Relaxed structures: P-1 HfZrO4(001) [baddeleyite (001)] on 4H SiC(11-20)

2 cells of HfZrO4(001) on 1 of SiC(11-20), with [010] along [1-100]; the film is strained by +2.5% and −1.7% in the plane and −0.8% along its normal. The learned potential PET-MAD placed the film on the substrate, for up to three pairs of terminations. DFT then relaxed up to 6 Å on each side of the interface, with the rest of the substrate held and the rest of the film rigid, and the same atoms of each slab alone.

The interface (48 C, 16 Hf, 64 O, 48 Si and 16 Zr atoms), relaxed in r2SCAN+rVV10:
192
Lattice="5.3243 0 0 0 10.0628 0 0 0 51.84" pbc="T T F"
C 2.645 1.851 6.791
C 2.679 6.88 6.795
C 0.902 4.351 6.872
C 4.418 9.383 6.874
Si 2.85 0.123 7.033
Si 2.468 5.153 7.036
Si 1.081 2.62 7.06
Si 4.242 7.652 7.062
C 5.302 1.866 8.329
Si 3.545 2.509 8.282
C 3.55 4.388 8.327
Si 5.302 5.022 8.308
C 0.02 6.898 8.329
Si 1.777 7.544 8.283
C 1.769 9.423 8.326
Si 0.018 10.053 8.31
C 2.665 1.886 9.867
Si 0.885 2.518 9.897
C 0.871 4.41 9.879
Si 2.649 5.029 9.893
C 2.658 6.919 9.866
Si 4.438 7.549 9.898
C 4.45 9.441 9.882
Si 2.672 10.06 9.894
C 5.322 1.882 11.418
Si 3.547 2.513 11.411
C 3.547 4.406 11.415
Si 5.322 5.027 11.417
C 0.002 6.913 11.418
Si 1.776 7.545 11.411
C 1.777 9.437 11.415
Si 0.002 10.059 11.418
C 2.662 1.884 12.952
Si 0.887 2.515 12.952
C 0.887 4.407 12.952
Si 2.662 5.03 12.952
C 2.662 6.916 12.952
Si 4.437 7.546 12.952
C 4.437 9.438 12.952
Si 2.662 10.062 12.952
C 0 1.884 14.489
Si 3.549 2.515 14.489
C 3.549 4.407 14.489
Si 0 5.03 14.489
C 0 6.916 14.489
Si 1.775 7.546 14.489
C 1.775 9.438 14.489
Si 0 10.062 14.489
C 2.662 1.884 16.026
Si 0.887 2.515 16.026
C 0.887 4.407 16.026
Si 2.662 5.03 16.026
C 2.662 6.916 16.026
Si 4.437 7.546 16.026
C 4.437 9.438 16.026
Si 2.662 10.062 16.026
C 0 1.884 17.563
Si 3.549 2.515 17.563
C 3.549 4.407 17.563
Si 0 5.03 17.563
C 0 6.916 17.563
Si 1.775 7.546 17.563
C 1.775 9.438 17.563
Si 0 10.062 17.563
C 2.654 1.884 19.099
Si 0.879 2.515 19.101
C 0.886 4.407 19.089
Si 2.661 5.03 19.105
C 2.673 6.917 19.105
Si 4.449 7.547 19.111
C 4.437 9.437 19.092
Si 2.662 10.059 19.104
Si 5.319 -0.001 20.622
C 5.311 1.886 20.632
Si 3.538 2.515 20.63
C 3.543 4.41 20.649
Si 0 5.035 20.617
C 1.774 9.438 20.648
C 0.025 6.919 20.652
Si 1.803 7.545 20.65
C 0.876 4.415 22.138
C 4.433 9.43 22.148
C 2.614 1.878 22.168
Si 0.853 2.526 22.192
Si 2.655 5.033 22.206
C 2.723 6.922 22.198
Si 4.507 7.543 22.233
Si 2.657 10.051 22.199
Si 5.316 0.055 23.625
Si 3.554 2.537 23.602
Si 5.269 5.052 23.622
C 5.269 1.892 23.674
Si 1.846 7.568 23.705
C 3.518 4.41 23.77
C 0.111 6.898 23.789
C 1.737 9.435 23.75
O 0.799 4.25 24.837
O 4.434 9.52 24.902
O 2.797 7.069 25.079
O 3.113 1.963 25.166
Hf 2.498 0.077 25.693
Hf 2.393 5.108 25.741
Zr 5.157 2.698 25.9
Zr 4.818 7.691 25.945
O 0.884 1.102 26.402
O 0.753 6.185 26.472
O 3.865 4.21 26.852
O 1.106 8.777 27.091
O 3.664 9.222 27.139
O 1.291 3.782 27.233
O 3.912 6.779 27.675
O 4.186 1.88 27.797
Zr 0.017 0.212 28.182
Zr 0.013 5.257 28.182
Hf 2.698 3.026 28.584
Hf 2.599 8.099 28.601
O 1.586 1.356 28.9
O 1.469 6.442 28.955
O 3.773 4.596 29.551
O 3.805 9.622 29.613
O 1.045 4.095 29.8
O 1.053 9.131 29.773
O 3.258 2.33 30.554
O 3.258 7.362 30.554
Hf 2.216 0.591 30.788
Hf 2.216 5.622 30.788
Zr 4.868 3.457 31.199
Zr 4.868 8.488 31.199
O 0.614 1.723 31.425
O 0.614 6.755 31.425
O 3.711 5.005 32.188
O 3.711 10.037 32.188
O 1.174 4.511 32.396
O 1.174 9.543 32.396
O 4.276 2.762 33.157
O 4.276 7.794 33.157
Zr 0.021 1.029 33.387
Zr 0.021 6.061 33.387
Hf 2.673 3.893 33.797
Hf 2.673 8.924 33.797
O 1.634 2.151 34.026
O 1.634 7.183 34.026
O 3.824 0.398 34.781
O 3.824 5.43 34.781
O 1.078 4.934 34.988
O 1.078 9.966 34.988
O 3.269 3.178 35.738
O 3.269 8.209 35.738
Hf 2.227 1.439 35.973
Hf 2.227 6.47 35.973
Zr 4.88 4.305 36.383
Zr 4.88 9.336 36.383
O 0.625 2.571 36.609
O 0.625 7.602 36.609
O 3.723 0.822 37.373
O 3.723 5.853 37.373
O 1.185 0.328 37.581
O 1.185 5.359 37.581
O 4.287 3.61 38.342
O 4.287 8.642 38.342
Zr 0.033 1.877 38.571
Zr 0.033 6.909 38.571
Hf 2.684 4.74 38.981
Hf 2.684 9.772 38.981
O 1.646 2.999 39.211
O 1.646 8.031 39.211
O 3.86 1.221 39.94
O 3.86 6.253 39.94
O 1.118 0.743 40.238
O 1.118 5.775 40.238
O 3.334 3.973 40.872
O 3.334 9.005 40.872
Hf 2.231 2.289 41.195
Hf 2.231 7.32 41.195
Zr 4.884 0.075 41.563
Zr 4.884 5.107 41.563
O 0.699 3.417 41.896
O 0.699 8.448 41.896
O 3.689 1.539 42.486
O 3.689 6.571 42.486
O 1.165 1.176 42.997
O 1.165 6.207 42.997
O 4.109 4.23 43.418
O 4.109 9.261 43.418
Zr 0.023 2.728 43.926
Zr 0.023 7.76 43.926
Hf 2.752 0.412 44.122
Hf 2.752 5.444 44.122
O 1.474 3.897 44.688
O 1.474 8.928 44.688
O 4.037 1.617 45.06
O 4.037 6.648 45.06

The strained slab of P-1 HfZrO4(001) [baddeleyite (001)] alone (16 Hf, 64 O and 16 Zr atoms), relaxed in r2SCAN+rVV10:
96
Lattice="5.3243 0 0 0 10.0628 0 0 0 33.6" pbc="T T F"
O 0.871 3.718 6.626
O 0.871 8.749 6.626
O 3.427 1.459 7.039
O 3.427 6.491 7.039
Hf 2.154 4.908 7.569
Hf 2.154 9.939 7.569
Zr 4.896 2.609 7.774
Zr 4.896 7.641 7.774
O 0.798 1.091 8.258
O 0.798 6.122 8.258
O 3.762 4.171 8.703
O 3.762 9.202 8.703
O 1.237 3.789 9.19
O 1.237 8.821 9.19
O 4.24 1.93 9.81
O 4.24 6.961 9.81
Zr 0.03 0.222 10.121
Zr 0.03 5.254 10.121
Hf 2.689 3.041 10.494
Hf 2.689 8.072 10.494
O 1.592 1.358 10.803
O 1.592 6.39 10.803
O 3.8 4.597 11.451
O 3.8 9.628 11.451
O 1.058 4.111 11.739
O 1.058 9.143 11.739
O 3.27 2.335 12.47
O 3.27 7.366 12.47
Hf 2.228 0.596 12.704
Hf 2.228 5.627 12.704
Zr 4.881 3.461 13.115
Zr 4.881 8.493 13.115
O 0.626 1.728 13.341
O 0.626 6.759 13.341
O 3.724 5.01 14.104
O 3.724 10.041 14.104
O 1.186 4.516 14.312
O 1.186 9.547 14.312
O 4.288 2.767 15.073
O 4.288 7.798 15.073
Zr 0.034 1.034 15.303
Zr 0.034 6.065 15.303
Hf 2.685 3.897 15.713
Hf 2.685 8.928 15.713
O 1.647 2.156 15.942
O 1.647 7.187 15.942
O 3.836 0.403 16.698
O 3.836 5.434 16.698
O 1.09 4.939 16.904
O 1.09 9.97 16.904
O 3.282 3.183 17.654
O 3.282 8.214 17.654
Hf 2.24 1.443 17.889
Hf 2.24 6.475 17.889
Zr 4.892 4.309 18.299
Zr 4.892 9.341 18.299
O 0.638 2.575 18.525
O 0.638 7.607 18.525
O 3.735 0.826 19.289
O 3.735 5.858 19.289
O 1.197 0.332 19.497
O 1.197 5.364 19.497
O 4.3 3.615 20.258
O 4.3 8.646 20.258
Zr 0.045 1.882 20.487
Zr 0.045 6.913 20.487
Hf 2.696 4.745 20.898
Hf 2.696 9.776 20.898
O 1.658 3.004 21.127
O 1.658 8.035 21.127
O 3.873 1.226 21.856
O 3.873 6.257 21.856
O 1.13 0.748 22.154
O 1.13 5.779 22.154
O 3.346 3.978 22.788
O 3.346 9.009 22.788
Hf 2.243 2.293 23.111
Hf 2.243 7.325 23.111
Zr 4.897 0.08 23.479
Zr 4.897 5.111 23.479
O 0.712 3.421 23.812
O 0.712 8.453 23.812
O 3.701 1.544 24.402
O 3.701 6.575 24.402
O 1.178 1.18 24.913
O 1.178 6.212 24.913
O 4.122 4.234 25.334
O 4.122 9.265 25.334
Zr 0.035 2.733 25.842
Zr 0.035 7.764 25.842
Hf 2.764 0.417 26.038
Hf 2.764 5.448 26.038
O 1.486 3.901 26.605
O 1.486 8.933 26.605
O 4.049 1.621 26.977
O 4.049 6.653 26.977

The interface (48 C, 16 Hf, 64 O, 48 Si and 16 Zr atoms), relaxed in r2SCAN+rVV10:
192
Lattice="5.3243 0 0 0 10.0628 0 0 0 51.84" pbc="T T F"
C 2.645 1.851 6.8
C 2.679 6.88 6.804
C 0.902 4.351 6.882
C 4.418 9.383 6.883
Si 2.85 0.123 7.042
Si 2.468 5.153 7.045
Si 1.081 2.62 7.069
Si 4.242 7.652 7.071
C 5.302 1.866 8.338
Si 3.545 2.509 8.291
C 3.55 4.388 8.336
Si 5.302 5.022 8.317
C 0.02 6.898 8.338
Si 1.777 7.544 8.292
C 1.769 9.423 8.335
Si 0.018 10.053 8.319
C 2.665 1.886 9.876
Si 0.885 2.518 9.906
C 0.871 4.41 9.888
Si 2.649 5.029 9.902
C 2.658 6.919 9.875
Si 4.438 7.549 9.907
C 4.45 9.441 9.891
Si 2.672 10.06 9.903
C 5.322 1.882 11.427
Si 3.547 2.513 11.42
C 3.547 4.406 11.424
Si 5.322 5.027 11.426
C 0.002 6.913 11.427
Si 1.776 7.545 11.42
C 1.777 9.437 11.424
Si 0.002 10.059 11.427
C 2.662 1.884 12.961
Si 0.887 2.515 12.961
C 0.887 4.407 12.961
Si 2.662 5.03 12.961
C 2.662 6.916 12.961
Si 4.437 7.546 12.961
C 4.437 9.438 12.961
Si 2.662 10.062 12.961
C 0 1.884 14.498
Si 3.549 2.515 14.498
C 3.549 4.407 14.498
Si 0 5.03 14.498
C 0 6.916 14.498
Si 1.775 7.546 14.498
C 1.775 9.438 14.498
Si 0 10.062 14.498
C 2.662 1.884 16.035
Si 0.887 2.515 16.035
C 0.887 4.407 16.035
Si 2.662 5.03 16.035
C 2.662 6.916 16.035
Si 4.437 7.546 16.035
C 4.437 9.438 16.035
Si 2.662 10.062 16.035
C 0 1.884 17.572
Si 3.549 2.515 17.572
C 3.549 4.407 17.572
Si 0 5.03 17.572
C 0 6.916 17.572
Si 1.775 7.546 17.572
C 1.775 9.438 17.572
Si 0 10.062 17.572
C 2.651 1.885 19.114
Si 0.875 2.516 19.121
C 0.887 4.407 19.102
Si 2.662 5.029 19.111
C 2.671 6.916 19.108
Si 4.446 7.547 19.111
C 4.438 9.439 19.1
Si 2.664 10.062 19.113
Si 0.002 0.003 20.628
Si 0.003 5.03 20.632
C 0.013 6.917 20.644
Si 1.786 7.548 20.639
C 5.298 1.887 20.663
Si 3.521 2.514 20.659
C 3.549 4.407 20.654
C 1.783 9.442 20.657
Si 2.672 0.003 22.214
C 2.602 1.89 22.207
Si 0.817 2.509 22.244
C 0.891 4.396 22.156
Si 2.665 5.022 22.201
C 2.71 6.91 22.176
Si 4.472 7.556 22.206
C 4.45 9.446 22.151
Si 0.054 0.014 23.64
Si 0.011 5.083 23.635
Si 1.77 7.573 23.609
Si 3.482 2.539 23.711
C 3.587 4.404 23.742
C 0.056 6.921 23.691
C 5.213 1.864 23.81
C 1.809 9.445 23.771
O 0.875 4.467 24.916
O 4.545 9.256 24.859
O 2.529 2.065 25.089
O 2.203 7.005 25.176
Zr 2.837 5.096 25.705
Zr 2.94 0.08 25.776
Hf 0.535 2.633 25.941
Hf 0.183 7.7 25.904
O 4.459 6.12 26.424
O 4.612 1.133 26.485
O 1.465 9.176 26.861
O 4.277 3.713 27.083
O 1.667 4.126 27.14
O 4.091 8.786 27.248
O 1.479 1.659 27.623
O 1.183 6.831 27.771
Hf 0.037 0.171 28.175
Hf 0.024 5.185 28.175
Zr 2.766 3.012 28.595
Zr 2.657 8 28.573
O 3.804 6.339 28.906
O 3.928 1.37 28.959
O 1.577 9.586 29.545
O 1.54 4.548 29.608
O 4.341 4.048 29.771
O 4.355 9.084 29.803
O 2.105 2.298 30.564
O 2.105 7.329 30.564
Zr 3.175 0.565 30.793
Zr 3.175 5.596 30.793
Hf 0.502 3.428 31.204
Hf 0.502 8.459 31.204
O 4.788 1.687 31.433
O 4.788 6.718 31.433
O 1.653 4.965 32.188
O 1.653 9.996 32.188
O 4.231 4.469 32.395
O 4.231 9.501 32.395
O 1.099 2.713 33.145
O 1.099 7.745 33.145
Hf 0.057 0.974 33.38
Hf 0.057 6.005 33.38
Zr 2.709 3.84 33.79
Zr 2.709 8.871 33.79
O 3.779 2.106 34.016
O 3.779 7.138 34.016
O 1.552 0.357 34.78
O 1.552 5.388 34.78
O 4.338 4.894 34.988
O 4.338 9.926 34.988
O 2.116 3.145 35.749
O 2.116 8.177 35.749
Zr 3.186 1.412 35.978
Zr 3.186 6.444 35.978
Hf 0.513 4.276 36.388
Hf 0.513 9.307 36.388
O 4.799 2.534 36.617
O 4.799 7.566 36.617
O 1.665 0.781 37.373
O 1.665 5.813 37.373
O 4.243 0.286 37.579
O 4.243 5.317 37.579
O 1.11 3.561 38.33
O 1.11 8.592 38.33
Hf 0.068 1.822 38.564
Hf 0.068 6.853 38.564
Zr 2.72 4.688 38.975
Zr 2.72 9.719 38.975
O 3.79 2.954 39.201
O 3.79 7.985 39.201
O 1.548 1.192 39.944
O 1.548 6.223 39.944
O 4.341 0.708 40.234
O 4.341 5.74 40.234
O 2.09 3.954 40.883
O 2.09 8.986 40.883
Zr 3.211 2.268 41.2
Zr 3.211 7.299 41.2
Hf 0.546 0.072 41.569
Hf 0.546 5.103 41.569
O 4.763 3.39 41.884
O 4.763 8.421 41.884
O 1.729 1.53 42.496
O 1.729 6.562 42.496
O 4.302 1.124 42.98
O 4.302 6.155 42.98
O 1.312 4.22 43.419
O 1.312 9.251 43.419
Hf 0.112 2.683 43.871
Hf 0.112 7.714 43.871
Zr 2.695 0.373 44.144
Zr 2.695 5.404 44.144
O 3.97 3.807 44.652
O 3.97 8.838 44.652
O 1.38 1.583 45.052
O 1.38 6.615 45.052

The strained slab of P-1 HfZrO4(001) [baddeleyite (001)] alone (16 Hf, 64 O and 16 Zr atoms), relaxed in r2SCAN+rVV10:
96
Lattice="5.3243 0 0 0 10.0628 0 0 0 33.6" pbc="T T F"
O 4.516 3.663 6.637
O 4.516 8.695 6.637
O 1.924 1.461 7.061
O 1.924 6.492 7.061
Zr 3.197 4.865 7.539
Zr 3.197 9.897 7.539
Hf 0.447 2.567 7.824
Hf 0.447 7.598 7.824
O 4.569 1.03 8.261
O 4.569 6.061 8.261
O 1.575 4.131 8.715
O 1.575 9.162 8.715
O 4.144 3.726 9.188
O 4.144 8.757 9.188
O 1.096 1.871 9.818
O 1.096 6.903 9.818
Hf 0.004 0.152 10.119
Hf 0.004 5.183 10.119
Zr 2.665 2.986 10.488
Zr 2.665 8.017 10.488
O 3.776 1.295 10.794
O 3.776 6.327 10.794
O 1.534 4.55 11.453
O 1.534 9.581 11.453
O 4.328 4.059 11.738
O 4.328 9.091 11.738
O 2.086 2.299 12.481
O 2.086 7.33 12.481
Zr 3.156 0.566 12.711
Zr 3.156 5.597 12.711
Hf 0.483 3.429 13.121
Hf 0.483 8.46 13.121
O 4.769 1.688 13.35
O 4.769 6.719 13.35
O 1.634 4.966 14.105
O 1.634 9.997 14.105
O 4.212 4.471 14.312
O 4.212 9.502 14.312
O 1.08 2.714 15.062
O 1.08 7.746 15.062
Hf 0.038 0.975 15.297
Hf 0.038 6.007 15.297
Zr 2.69 3.841 15.707
Zr 2.69 8.873 15.707
O 3.76 2.107 15.933
O 3.76 7.139 15.933
O 1.533 0.358 16.697
O 1.533 5.39 16.697
O 4.319 4.896 16.905
O 4.319 9.927 16.905
O 2.097 3.147 17.666
O 2.097 8.178 17.666
Zr 3.167 1.414 17.895
Zr 3.167 6.445 17.895
Hf 0.494 4.277 18.305
Hf 0.494 9.308 18.305
O 4.78 2.536 18.534
O 4.78 7.567 18.534
O 1.646 0.782 19.29
O 1.646 5.814 19.29
O 4.224 0.287 19.496
O 4.224 5.319 19.496
O 1.091 3.562 20.247
O 1.091 8.594 20.247
Hf 0.049 1.823 20.481
Hf 0.049 6.854 20.481
Zr 2.701 4.689 20.892
Zr 2.701 9.72 20.892
O 3.771 2.955 21.118
O 3.771 7.987 21.118
O 1.529 1.193 21.861
O 1.529 6.224 21.861
O 4.322 0.71 22.151
O 4.322 5.741 22.151
O 2.071 3.955 22.8
O 2.071 8.987 22.8
Zr 3.192 2.269 23.117
Zr 3.192 7.301 23.117
Hf 0.527 0.073 23.486
Hf 0.527 5.104 23.486
O 4.744 3.391 23.802
O 4.744 8.422 23.802
O 1.71 1.532 24.413
O 1.71 6.563 24.413
O 4.283 1.125 24.897
O 4.283 6.157 24.897
O 1.293 4.221 25.337
O 1.293 9.253 25.337
Hf 0.092 2.684 25.788
Hf 0.092 7.715 25.788
Zr 2.676 0.374 26.061
Zr 2.676 5.406 26.061
O 3.95 3.808 26.569
O 3.95 8.839 26.569
O 1.361 1.585 26.969
O 1.361 6.616 26.969
